Relaxed crystal structures

La6Ge3I5 (C2/m), relaxed in PBE:
{"group": "C2/m", "cell": {"a": 19.556, "b": 4.466, "c": 15.113, "beta": 127.34}, "sites": [["La", "4i", 0.0714, 0, 0.7121], ["La", "4i", 0.1824, 0, 0.0499], ["La", "4i", 0.454, 0, 0.834], ["Ge", "2a", 0, 0, 0], ["Ge", "4i", 0.3715, 0, 0.1252], ["I", "2d", 0, 0.5, 0.5], ["I", "4i", 0.1239, 0, 0.3713], ["I", "4i", 0.2509, 0, 0.7435]]}

La2BiI (P63/mmc), relaxed in PBE:
{"group": "P6_3/mmc", "cell": {"a": 4.636, "c": 15.751}, "sites": [["La", "4f", "1/3", "2/3", 0.1136], ["Bi", "2a", 0, 0, 0], ["I", "2d", "1/3", "2/3", 0.75]]}

LaCuI (P-3m1), relaxed in PBE:
{"group": "P-3m1", "cell": {"a": 4.278, "c": 12.743}, "sites": [["La", "2c", 0, 0, 0.1565], ["Cu", "2d", "1/3", "2/3", -0.0016], ["I", "2d", "1/3", "2/3", 0.3308]]}
